Relaxed point defects in NiBe32Te32 (R3m)

Each is one defect in a periodic cell, named by the atoms that it adds and removes. Nearby atoms may have rearranged, and its site needn't be the most stable one. Unless it was free, the lattice is the bulk crystal's, which may come from another functional.

One interstitial H atom (Be32HNiTe32, charge -1), loosely relaxed in r2SCAN:
66
Lattice="8.0039 4.6211 6.5539 -8.0039 4.6211 6.5539 0 -9.2421 6.5539" pbc="T T T"
Ni 0.011 0.003 0.134
Te 0.019 -2.294 2.865
Te -1.995 1.169 2.862
Te 2.024 1.166 2.87
Be 0.009 0.023 3.67
Te 2.122 -3.532 6.04
Te 0.011 -6.801 6.149
Te -2.035 -3.392 6.116
Te -4.052 0.044 6.139
Te -0.079 0.043 6.115
Te -5.907 3.441 6.079
Te 5.929 3.418 6.077
Te -1.98 3.475 6.14
Te 2.021 3.472 6.148
Te 3.96 -0.014 6.176
Be -2.088 -1.089 6.944
Be 3.984 2.243 6.983
Be -3.961 2.318 7.006
Be 0.016 2.323 6.963
Be 1.315 -1.599 7.232
Be 0.077 -3.655 7.277
H 0.156 -2.312 7.701
Te -3.974 -4.603 9.394
Te 4.014 -4.611 9.399
Te -5.997 -1.16 9.388
Te -1.997 -1.13 9.435
Te 6.018 -1.143 9.412
Te -3.987 2.34 9.431
Te 0.014 2.312 9.419
Te 4.018 2.323 9.427
Te -2.002 5.77 9.414
Te 2.014 5.78 9.403
Te 0.026 -4.582 9.518
Te 2 -1.151 9.521
Be -1.992 -5.77 10.236
Be -3.996 -2.294 10.243
Be 4.026 -2.304 10.25
Be -5.991 1.149 10.182
Be 6.02 1.163 10.23
Be 0.002 4.63 10.235
Be 4.009 4.639 10.24
Be 2.026 -5.779 10.252
Be -2 1.167 10.259
Be 2.016 1.171 10.257
Be -3.994 4.648 10.319
Be -0.001 -2.286 10.37
Te -4 -2.33 12.697
Te 4.052 -2.315 12.698
Te -1.97 1.18 12.708
Te 2.014 1.168 12.707
Te -0.002 4.655 12.683
Te 0.001 -2.294 12.78
Be -6.068 -3.454 13.506
Be -2.01 -3.472 13.532
Be 2.032 -3.461 13.513
Be 6.082 -3.474 13.496
Be -3.948 -0.026 13.51
Be 4.027 0.002 13.503
Be -2.032 3.523 13.499
Be 1.974 3.483 13.505
Be 0.004 6.976 13.503
Be 0.011 0.023 13.55
Te 0.017 0.017 15.991
Be -1.999 -1.163 16.755
Be 2.029 -1.152 16.753
Be 0.005 2.32 16.835

One interstitial H atom (Be64HNi2Te64, charge +1), loosely relaxed in r2SCAN:
131
Lattice="-8.0039 13.8632 0 8.0039 13.8632 0 -8.0039 4.6211 -13.1077" pbc="T T T"
Ni -0.001 18.485 -12.773
Be -8.007 9.268 -12.659
Be -10.007 12.709 -12.702
Be -6.001 12.707 -12.702
Be -11.987 16.16 -12.658
Be -8.006 16.181 -12.701
Be -4.026 16.161 -12.656
Be -14.034 19.625 -12.691
Be -10.021 19.641 -12.72
Be -5.99 19.641 -12.719
Be -1.975 19.624 -12.689
Be -12.015 23.095 -12.721
Be -8.006 23.104 -12.718
Be -3.997 23.096 -12.718
Be -9.997 26.582 -12.715
Be -6.013 26.58 -12.713
Be -8.006 30.069 -12.689
Te -4.019 9.245 -10.265
Te -2.003 12.722 -10.258
Te -10.015 19.627 -10.264
Te -5.99 19.631 -10.263
Te -3.984 23.105 -10.263
Te -5.997 26.586 -10.257
Te -6.003 5.777 -10.222
Te -8.003 9.24 -10.22
Te -10.003 12.711 -10.244
Te -6.001 12.709 -10.244
Te -12.01 16.176 -10.218
Te -8.004 16.18 -10.242
Te -3.996 16.177 -10.217
Te -0.001 16.174 -10.223
Te -2.001 19.64 -10.223
Te -8.007 23.103 -10.224
Be -10.047 21.929 -9.488
Be -5.97 21.934 -9.486
Be -8.003 25.447 -9.478
Be -6.005 8.078 -9.416
Be -8.004 11.555 -9.421
Be -3.999 11.553 -9.441
Be -10.004 15.02 -9.42
Be -6.005 15.019 -9.423
Be -1.994 15.021 -9.411
Be -12.016 18.488 -9.414
Be -8.003 18.493 -9.443
Be -3.996 18.488 -9.412
Be -0.002 18.483 -9.418
Be -2.001 21.941 -9.416
Be -4.003 25.416 -9.442
Be -6.013 28.886 -9.413
H -8.041 23.035 -7.694
Te -4.017 4.611 -6.954
Te -2.131 8.022 -7.008
Te -6.018 8.081 -6.956
Te -8.002 11.556 -6.967
Te -4.005 11.557 -6.98
Te 0.009 11.648 -6.999
Te -10 15.02 -6.966
Te -6.004 15.019 -6.97
Te -2 15.026 -6.954
Te 1.999 15.024 -6.955
Te -8.003 18.486 -6.982
Te -3.992 18.476 -6.954
Te -0.001 18.484 -6.955
Te -5.887 21.905 -7.008
Te -1.994 21.947 -6.957
Te -3.991 25.423 -6.982
Ni -0.023 9.185 -6.276
Be -5.998 17.328 -6.151
Be -4.118 6.864 -6.052
Be -6.007 10.392 -6.149
Be -2.043 10.413 -6.145
Be -8.003 13.864 -6.139
Be -4.002 13.871 -6.15
Be -0.004 13.956 -6.065
Be -10.013 17.33 -6.15
Be -1.992 17.33 -6.126
Be 1.983 17.327 -6.124
Be -8.006 20.75 -6.148
Be -3.909 20.736 -6.06
Be -0.008 20.78 -6.124
Be -5.963 24.281 -6.148
Be -1.996 24.256 -6.148
Be -4.003 27.734 -6.15
Te -2.003 3.474 -3.704
Te -0.003 6.942 -3.69
Te -6.001 10.393 -3.703
Te -2.002 10.393 -3.687
Te 2.002 10.397 -3.688
Te -8.005 13.864 -3.686
Te -3.995 13.865 -3.703
Te 3.998 13.868 -3.704
Te -6.001 17.339 -3.705
Te -2.001 17.33 -3.671
Te 1.999 17.328 -3.669
Te -0.002 20.795 -3.669
Te -1.999 24.256 -3.702
Te -4.011 6.927 -3.644
Te 0 13.871 -3.648
Te -3.996 20.791 -3.647
Be -2.009 5.764 -2.862
Be -4.02 9.244 -2.858
Be -5.998 12.705 -2.913
Be -2.01 12.717 -2.863
Be 2.009 12.719 -2.863
Be -8.005 16.183 -2.913
Be -4.009 16.172 -2.872
Be 4.006 16.173 -2.868
Be -6.001 19.63 -2.863
Be 1.982 19.63 -2.85
Be -3.988 23.108 -2.861
Be 0 23.11 -2.866
Be -2.01 26.567 -2.912
Be 0 9.248 -2.847
Be -0.003 16.187 -2.85
Be -1.991 19.631 -2.849
Te 0.005 2.38 -0.472
Te -5.942 12.679 -0.472
Te 5.943 12.674 -0.47
Te -1.996 5.781 -0.409
Te 1.994 5.779 -0.411
Te -4.001 9.244 -0.405
Te 0.003 9.248 -0.404
Te 4.001 9.247 -0.407
Te -2.005 12.705 -0.409
Te 2.004 12.705 -0.41
Te -4.024 16.164 -0.42
Te 0 16.179 -0.399
Te 4.026 16.164 -0.416
Te -1.997 19.639 -0.398
Te 1.997 19.638 -0.4
Te 0.002 23.133 -0.412

One interstitial H atom (Be64HNi2Te64, atomic moments summing to 0.7 μB), relaxed in r2SCAN:
131
Lattice="-8.0039 13.8632 0 8.0039 13.8632 0 -8.0039 4.6211 -13.1077" pbc="T T T"
Ni -0.002 18.484 -12.774
Be -8.009 9.272 -12.653
Be -10.004 12.709 -12.697
Be -6.007 12.708 -12.696
Be -11.984 16.156 -12.653
Be -8.007 16.171 -12.696
Be -4.032 16.157 -12.653
Be -14.033 19.625 -12.689
Be -10.016 19.636 -12.715
Be -5.996 19.636 -12.713
Be -1.978 19.624 -12.689
Be -12.015 23.099 -12.715
Be -8.007 23.104 -12.715
Be -3.999 23.098 -12.712
Be -10.005 26.58 -12.712
Be -6.009 26.578 -12.711
Be -8.006 30.066 -12.689
Te -4.017 9.245 -10.263
Te -2.007 12.72 -10.259
Te -10.011 19.626 -10.263
Te -5.996 19.628 -10.26
Te -8.008 23.102 -10.271
Te -3.987 23.105 -10.26
Te -5.998 26.585 -10.258
Te -6.004 5.776 -10.221
Te -8.003 9.241 -10.214
Te -10.007 12.709 -10.24
Te -6.004 12.706 -10.238
Te -12.007 16.175 -10.214
Te -8.007 16.175 -10.239
Te -4.001 16.175 -10.214
Te -0.002 16.172 -10.224
Te -2.004 19.639 -10.223
Be -10.03 21.936 -9.477
Be -5.986 21.938 -9.474
Be -8.007 25.434 -9.472
Be -6 8.083 -9.411
Be -8.007 11.556 -9.416
Be -3.999 11.55 -9.432
Be -10.004 15.015 -9.415
Be -6.01 15.016 -9.417
Be -2 15.015 -9.409
Be -12.009 18.49 -9.411
Be -8.005 18.49 -9.431
Be -4.004 18.488 -9.409
Be -0.004 18.483 -9.417
Be -2.006 21.945 -9.41
Be -4.009 25.412 -9.432
Be -6.01 28.881 -9.41
H -7.99 23.11 -7.894
Te -4.013 4.617 -6.954
Te -2.12 8.022 -7.008
Te -6.014 8.082 -6.953
Te -3.992 11.549 -6.974
Te -8.004 11.555 -6.963
Te 0.004 11.682 -7.001
Te -10.004 15.02 -6.961
Te -6.004 15.02 -6.965
Te -2.002 15.03 -6.952
Te 2 15.029 -6.953
Te -8.003 18.499 -6.973
Te -3.992 18.478 -6.952
Te 0 18.485 -6.955
Te -5.884 21.888 -7.004
Te -1.992 21.946 -6.953
Te -4.01 25.412 -6.975
Ni -0.005 9.23 -6.401
Be -5.999 10.395 -6.155
Be -3.999 13.861 -6.153
Be -10.006 17.337 -6.156
Be -6.005 17.335 -6.154
Be -2.007 24.257 -6.154
Be -4.009 27.724 -6.155
Be -4.07 6.894 -6.081
Be -2.002 10.396 -6.148
Be -8.005 13.864 -6.143
Be -0.005 13.94 -6.078
Be -2 17.329 -6.138
Be 1.997 17.329 -6.137
Be -8.006 20.799 -6.149
Be -3.936 20.752 -6.078
Be -0.002 20.793 -6.138
Be -6.004 24.259 -6.149
Te -2.003 3.474 -3.705
Te -4.006 6.93 -3.652
Te 0 6.929 -3.681
Te -5.998 10.392 -3.704
Te -2.006 10.401 -3.681
Te 2.004 10.4 -3.68
Te -8.007 13.863 -3.688
Te -3.995 13.863 -3.702
Te 0 13.87 -3.652
Te 3.994 13.866 -3.704
Te -6.001 17.338 -3.703
Te -2.001 17.329 -3.68
Te 2.001 17.328 -3.679
Te -3.997 20.792 -3.652
Te -0.002 20.797 -3.68
Te -2.004 24.254 -3.704
Be -1.998 5.772 -2.859
Be -4.006 9.247 -2.859
Be -0.003 9.242 -2.865
Be -5.997 12.703 -2.914
Be -2.009 12.707 -2.859
Be 2.006 12.707 -2.86
Be -8.006 16.183 -2.914
Be -4.01 16.171 -2.874
Be -0.002 16.178 -2.853
Be 4.007 16.172 -2.872
Be -6.009 19.636 -2.859
Be -1.999 19.636 -2.853
Be 1.993 19.637 -2.858
Be -4.002 23.111 -2.86
Be -0.001 23.112 -2.871
Be -2.013 26.565 -2.913
Te 0.005 2.38 -0.47
Te -5.941 12.678 -0.47
Te 5.941 12.672 -0.469
Te -1.999 5.781 -0.404
Te 1.994 5.779 -0.404
Te -3.998 9.243 -0.404
Te 0.001 9.243 -0.41
Te 3.995 9.245 -0.405
Te -2.003 12.701 -0.404
Te 1.999 12.702 -0.405
Te -4.021 16.164 -0.419
Te -0.001 16.174 -0.408
Te 4.021 16.162 -0.416
Te -2.001 19.64 -0.408
Te 2.001 19.64 -0.413
Te -0.001 23.129 -0.415
